Relaxed structures from a DFT study of SiC (P63mc); 4H polytype, in compression along [10-10]

They can include metastable forms, forms that only their symmetry keeps from distorting, and reference structures, such as a clean host or a free molecule. Many lattices were held, and may come from another functional.

The crystal (SiC), relaxed in r2SCAN with its compressive strain held at 0.8% and its other strains free:
{"group": "Cmc2_1", "cell": {"a": 3.082, "b": 5.286, "c": 10.08}, "sites": [["C", "4a", 0, 0, 0.3128], ["C", "4a", 0, 0.3349, 0.5622], ["Si", "4a", 0, 0.0006, 0.5], ["Si", "4a", 0, 0.3342, 0.75]]}

The crystal (SiC), relaxed in r2SCAN with its compressive strain held at 2% and its other strains free:
{"group": "Cmc2_1", "cell": {"a": 3.09, "b": 5.222, "c": 10.087}, "sites": [["C", "4a", 0, 0, 0.8129], ["C", "4a", 0, 0.3375, 0.5623], ["Si", "4a", 0, 0.0018, 0.4999], ["Si", "4a", 0, 0.3356, 0.7499]]}

The crystal (SiC), relaxed in r2SCAN with its compressive strain held at 4% and its other strains free:
{"group": "Cmc2_1", "cell": {"a": 3.107, "b": 5.115, "c": 10.098}, "sites": [["C", "4a", 0, 0, 0.3131], ["C", "4a", 0, 0.3424, 0.5626], ["Si", "4a", 0, 0.0037, 0.4996], ["Si", "4a", 0, 0.3384, 0.7497]]}

The crystal (SiC), relaxed in r2SCAN with its compressive strain held at 6% and its other strains free:
{"group": "Cmc2_1", "cell": {"a": 3.126, "b": 5.009, "c": 10.104}, "sites": [["C", "4a", 0, 0, 0.6866], ["C", "4a", 0, 0.3482, 0.9372], ["Si", "4a", 0, 0.0062, 0.0006], ["Si", "4a", 0, 0.3417, 0.7506]]}

The crystal (SiC), relaxed in r2SCAN with its compressive strain held at 8% and its other strains free:
{"group": "Cmc2_1", "cell": {"a": 3.149, "b": 4.902, "c": 10.11}, "sites": [["C", "4a", 0, 0.0002, 0.6865], ["C", "4a", 0, 0.3549, 0.9368], ["Si", "4a", 0, 0.0089, 0.001], ["Si", "4a", 0, 0.3458, 0.7507]]}

The crystal (SiC), relaxed in r2SCAN with its compressive strain held at 10% and its other strains free:
{"group": "Cmc2_1", "cell": {"a": 3.176, "b": 4.796, "c": 10.106}, "sites": [["C", "4a", 0, 0.0001, 0.6862], ["C", "4a", 0, 0.3626, 0.9368], ["Si", "4a", 0, 0.0121, 0.001], ["Si", "4a", 0, 0.3502, 0.751]]}

The crystal (SiC), relaxed in r2SCAN with its compressive strain held at 12% and its other strains free:
{"group": "Cmc2_1", "cell": {"a": 3.209, "b": 4.689, "c": 10.099}, "sites": [["C", "4a", 0, 0.0006, 0.6861], ["C", "4a", 0, 0.3719, 0.9366], ["Si", "4a", 0, 0.0158, 0.0012], ["Si", "4a", 0, 0.356, 0.7511]]}

The crystal (SiC), relaxed in r2SCAN with its compressive strain held at 14% and its other strains free:
{"group": "Cmc2_1", "cell": {"a": 3.248, "b": 4.583, "c": 10.079}, "sites": [["C", "4a", 0, 0.0002, 0.686], ["C", "4a", 0, 0.3827, 0.9366], ["Si", "4a", 0, 0.0202, 0.0013], ["Si", "4a", 0, 0.362, 0.7511]]}

The crystal (SiC), relaxed in r2SCAN with its compressive strain held at 20% and its other strains free:
{"group": "Cmc2_1", "cell": {"a": 3.45, "b": 4.263, "c": 9.924}, "sites": [["C", "4a", 0, 0.0013, 0.313], ["C", "4a", 0, 0.425, 0.5624], ["Si", "4a", 0, 0.0304, 0.4996], ["Si", "4a", 0, 0.3929, 0.7501]]}

The crystal (SiC), relaxed in r2SCAN with its compressive strain held at 19% and its other strains free:
{"group": "Cmc2_1", "cell": {"a": 3.404, "b": 4.316, "c": 9.965}, "sites": [["C", "4a", 0, 0.0008, 0.6868], ["C", "4a", 0, 0.4167, 0.937], ["Si", "4a", 0, 0.0297, 0.0007], ["Si", "4a", 0, 0.3873, 0.7505]]}

The crystal (SiC), relaxed in r2SCAN with its compressive strain held at 18% and its other strains free:
{"group": "Cmc2_1", "cell": {"a": 3.371, "b": 4.369, "c": 9.992}, "sites": [["C", "4a", 0, 0, 0.6865], ["C", "4a", 0, 0.4094, 0.9371], ["Si", "4a", 0, 0.0276, 0.0009], ["Si", "4a", 0, 0.3811, 0.7506]]}

The crystal (SiC), relaxed in r2SCAN with its compressive strain held at 17.35% and its other strains free:
{"group": "Cmc2_1", "cell": {"a": 3.347, "b": 4.404, "c": 10.014}, "sites": [["C", "4a", 0, 0.0001, 0.6863], ["C", "4a", 0, 0.4042, 0.9369], ["Si", "4a", 0, 0.0262, 0.0011], ["Si", "4a", 0, 0.3773, 0.7508]]}

The crystal (SiC), relaxed in r2SCAN with its compressive strain held at 16.58% and its other strains free:
{"group": "Cmc2_1", "cell": {"a": 3.321, "b": 4.445, "c": 10.03}, "sites": [["C", "4a", 0, 0.0003, 0.6862], ["C", "4a", 0, 0.3992, 0.9367], ["Si", "4a", 0, 0.0255, 0.0012], ["Si", "4a", 0, 0.3733, 0.7509]]}

The crystal (SiC), relaxed in r2SCAN with its compressive strain held at 16% and its other strains free:
{"group": "Cmc2_1", "cell": {"a": 3.304, "b": 4.476, "c": 10.041}, "sites": [["C", "4a", 0, 0.0005, 0.6862], ["C", "4a", 0, 0.3953, 0.9367], ["Si", "4a", 0, 0.0243, 0.0012], ["Si", "4a", 0, 0.3708, 0.7509]]}

The crystal (SiC), relaxed in PBEsol with its compressive strain held at 0.8% and its other strains free:
{"group": "Cmc2_1", "cell": {"a": 3.085, "b": 5.291, "c": 10.088}, "sites": [["C", "4a", 0, 0, 0.1872], ["C", "4a", 0, 0.3351, 0.9378], ["Si", "4a", 0, 0.0008, 0], ["Si", "4a", 0, 0.3343, 0.75]]}

The crystal (SiC), relaxed in PBEsol with its compressive strain held at 2% and its other strains free:
{"group": "Cmc2_1", "cell": {"a": 3.095, "b": 5.227, "c": 10.097}, "sites": [["C", "4a", 0, 0, 0.1871], ["C", "4a", 0, 0.3378, 0.9377], ["Si", "4a", 0, 0.0018, 0.0001], ["Si", "4a", 0, 0.3358, 0.7502]]}

The crystal (SiC), relaxed in PBEsol with its compressive strain held at 4% and its other strains free:
{"group": "Cmc2_1", "cell": {"a": 3.112, "b": 5.121, "c": 10.108}, "sites": [["C", "4a", 0, 0.0001, 0.1868], ["C", "4a", 0, 0.3433, 0.9374], ["Si", "4a", 0, 0.0043, 0.0004], ["Si", "4a", 0, 0.3387, 0.7504]]}

The crystal (SiC), relaxed in PBEsol with its compressive strain held at 6% and its other strains free:
{"group": "Cmc2_1", "cell": {"a": 3.133, "b": 5.014, "c": 10.118}, "sites": [["C", "4a", 0, 0.0001, 0.3134], ["C", "4a", 0, 0.3493, 0.5629], ["Si", "4a", 0, 0.0066, 0.4994], ["Si", "4a", 0, 0.3423, 0.7494]]}

The crystal (SiC), relaxed in PBEsol with its compressive strain held at 8% and its other strains free:
{"group": "Cmc2_1", "cell": {"a": 3.157, "b": 4.907, "c": 10.122}, "sites": [["C", "4a", 0, 0, 0.8136], ["C", "4a", 0, 0.3567, 0.5632], ["Si", "4a", 0, 0.0097, 0.499], ["Si", "4a", 0, 0.3466, 0.7493]]}

The crystal (SiC), relaxed in PBEsol with its compressive strain held at 10% and its other strains free:
{"group": "Cmc2_1", "cell": {"a": 3.187, "b": 4.801, "c": 10.12}, "sites": [["C", "4a", 0, 0.0001, 0.6861], ["C", "4a", 0, 0.365, 0.9368], ["Si", "4a", 0, 0.0131, 0.0011], ["Si", "4a", 0, 0.3515, 0.7511]]}

The crystal (SiC), relaxed in PBEsol with its compressive strain held at 12% and its other strains free:
{"group": "Cmc2_1", "cell": {"a": 3.224, "b": 4.694, "c": 10.118}, "sites": [["C", "4a", 0, 0.0003, 0.686], ["C", "4a", 0, 0.3743, 0.9365], ["Si", "4a", 0, 0.0163, 0.0014], ["Si", "4a", 0, 0.3577, 0.7512]]}

The crystal (SiC), relaxed in PBEsol with its compressive strain held at 14% and its other strains free:
{"group": "Cmc2_1", "cell": {"a": 3.272, "b": 4.587, "c": 10.082}, "sites": [["C", "4a", 0, 0.0002, 0.6861], ["C", "4a", 0, 0.3866, 0.9366], ["Si", "4a", 0, 0.021, 0.0013], ["Si", "4a", 0, 0.3652, 0.7511]]}

The crystal (SiC), relaxed in PBEsol with its compressive strain held at 18% and its other strains free:
{"group": "Cmc2_1", "cell": {"a": 3.405, "b": 4.374, "c": 9.968}, "sites": [["C", "4a", 0, 0.0006, 0.1868], ["C", "4a", 0, 0.4163, 0.9372], ["Si", "4a", 0, 0.0293, 0.0007], ["Si", "4a", 0, 0.386, 0.7502]]}

The crystal (SiC), relaxed in PBEsol with its compressive strain held at 20% and its other strains free:
{"group": "Cmc2_1", "cell": {"a": 3.502, "b": 4.267, "c": 9.873}, "sites": [["C", "4a", 0, 0.0014, 0.188], ["C", "4a", 0, 0.4303, 0.9383], ["Si", "4a", 0, 0.0272, 0.9997], ["Si", "4a", 0, 0.402, 0.7491]]}

The crystal (SiC), relaxed in PBEsol with its compressive strain held at 16% and its other strains free:
{"group": "Cmc2_1", "cell": {"a": 3.334, "b": 4.481, "c": 10.034}, "sites": [["C", "4a", 0, 0.0001, 0.8137], ["C", "4a", 0, 0.4009, 0.5631], ["Si", "4a", 0, 0.0253, 0.4989], ["Si", "4a", 0, 0.375, 0.7493]]}

The crystal (SiC), relaxed in RPBE with its compressive strain held at 0.8% and its other strains free:
{"group": "Cmc2_1", "cell": {"a": 3.113, "b": 5.339, "c": 10.178}, "sites": [["C", "4a", 0, 0, 0.1872], ["C", "4a", 0, 0.335, 0.9378], ["Si", "4a", 0, 0.0008, 0.9999], ["Si", "4a", 0, 0.3342, 0.75]]}

The crystal (SiC), relaxed in RPBE with its compressive strain held at 2% and its other strains free:
{"group": "Cmc2_1", "cell": {"a": 3.121, "b": 5.275, "c": 10.187}, "sites": [["C", "4a", 0, 0.0001, 0.1871], ["C", "4a", 0, 0.3375, 0.9377], ["Si", "4a", 0, 0.0018, 0.0001], ["Si", "4a", 0, 0.3355, 0.7501]]}

The crystal (SiC), relaxed in RPBE with its compressive strain held at 4% and its other strains free:
{"group": "Cmc2_1", "cell": {"a": 3.137, "b": 5.167, "c": 10.198}, "sites": [["C", "4a", 0, 0.0002, 0.1869], ["C", "4a", 0, 0.3424, 0.9374], ["Si", "4a", 0, 0.0038, 0.0004], ["Si", "4a", 0, 0.3382, 0.7504]]}

The crystal (SiC), relaxed in RPBE with its compressive strain held at 6% and its other strains free:
{"group": "Cmc2_1", "cell": {"a": 3.157, "b": 5.059, "c": 10.208}, "sites": [["C", "4a", 0, 0.0001, 0.1866], ["C", "4a", 0, 0.348, 0.9372], ["Si", "4a", 0, 0.0061, 0.0006], ["Si", "4a", 0, 0.3416, 0.7506]]}

The crystal (SiC), relaxed in RPBE with its compressive strain held at 8% and its other strains free:
{"group": "Cmc2_1", "cell": {"a": 3.18, "b": 4.952, "c": 10.208}, "sites": [["C", "4a", 0, 0.0001, 0.1864], ["C", "4a", 0, 0.355, 0.9371], ["Si", "4a", 0, 0.0091, 0.0007], ["Si", "4a", 0, 0.3454, 0.7509]]}

The crystal (SiC), relaxed in RPBE with its compressive strain held at 10% and its other strains free:
{"group": "Cmc2_1", "cell": {"a": 3.207, "b": 4.844, "c": 10.21}, "sites": [["C", "4a", 0, 0.0001, 0.6861], ["C", "4a", 0, 0.3628, 0.9368], ["Si", "4a", 0, 0.0123, 0.001], ["Si", "4a", 0, 0.3503, 0.7511]]}

The crystal (SiC), relaxed in RPBE with its compressive strain held at 12% and its other strains free:
{"group": "Cmc2_1", "cell": {"a": 3.242, "b": 4.736, "c": 10.2}, "sites": [["C", "4a", 0, 0.0004, 0.3139], ["C", "4a", 0, 0.3722, 0.5634], ["Si", "4a", 0, 0.0158, 0.4987], ["Si", "4a", 0, 0.3553, 0.7489]]}

The crystal (SiC), relaxed in RPBE with its compressive strain held at 14% and its other strains free:
{"group": "Cmc2_1", "cell": {"a": 3.283, "b": 4.629, "c": 10.185}, "sites": [["C", "4a", 0, 0.0002, 0.814], ["C", "4a", 0, 0.3829, 0.5635], ["Si", "4a", 0, 0.0201, 0.4987], ["Si", "4a", 0, 0.3625, 0.7488]]}

The crystal (SiC), relaxed in RPBE with its compressive strain held at 20% and its other strains free:
{"group": "Cmc2_1", "cell": {"a": 3.495, "b": 4.306, "c": 10.01}, "sites": [["C", "4a", 0, 0.0013, 0.1873], ["C", "4a", 0, 0.426, 0.9375], ["Si", "4a", 0, 0.0295, 0.0003], ["Si", "4a", 0, 0.3952, 0.7498]]}

The crystal (SiC), relaxed in RPBE with its compressive strain held at 16% and its other strains free:
{"group": "Cmc2_1", "cell": {"a": 3.344, "b": 4.521, "c": 10.139}, "sites": [["C", "4a", 0, 0.0003, 0.1862], ["C", "4a", 0, 0.3962, 0.9367], ["Si", "4a", 0, 0.0237, 0.0012], ["Si", "4a", 0, 0.3714, 0.7509]]}

The crystal (SiC), relaxed in RPBE with its compressive strain held at 16.8% and its other strains free:
{"group": "Cmc2_1", "cell": {"a": 3.369, "b": 4.478, "c": 10.122}, "sites": [["C", "4a", 0, 0.0986, 0.0632], ["C", "4a", 0, 0.4994, 0.8138], ["Si", "4a", 0, 0.1248, 0.2491], ["Si", "4a", 0, 0.475, 0.9989]]}

The crystal (SiC), relaxed in RPBE with its compressive strain held at 19% and its other strains free:
{"group": "Cmc2_1", "cell": {"a": 3.454, "b": 4.36, "c": 10.05}, "sites": [["C", "4a", 0, 0.0011, 0.1869], ["C", "4a", 0, 0.4177, 0.9372], ["Si", "4a", 0, 0.0278, 0.0006], ["Si", "4a", 0, 0.3885, 0.7502]]}

The crystal (SiC), relaxed in RPBE with its compressive strain held at 18.5% and its other strains free:
{"group": "Cmc2_1", "cell": {"a": 3.427, "b": 4.387, "c": 10.072}, "sites": [["C", "4a", 0, 0.0014, 0.1865], ["C", "4a", 0, 0.4144, 0.9371], ["Si", "4a", 0, 0.0288, 0.0009], ["Si", "4a", 0, 0.3838, 0.7505]]}

The crystal (SiC), relaxed in RPBE with its compressive strain held at 18% and its other strains free:
{"group": "Cmc2_1", "cell": {"a": 3.411, "b": 4.414, "c": 10.085}, "sites": [["C", "4a", 0, 0.0009, 0.1865], ["C", "4a", 0, 0.4103, 0.937], ["Si", "4a", 0, 0.027, 0.0009], ["Si", "4a", 0, 0.3818, 0.7506]]}
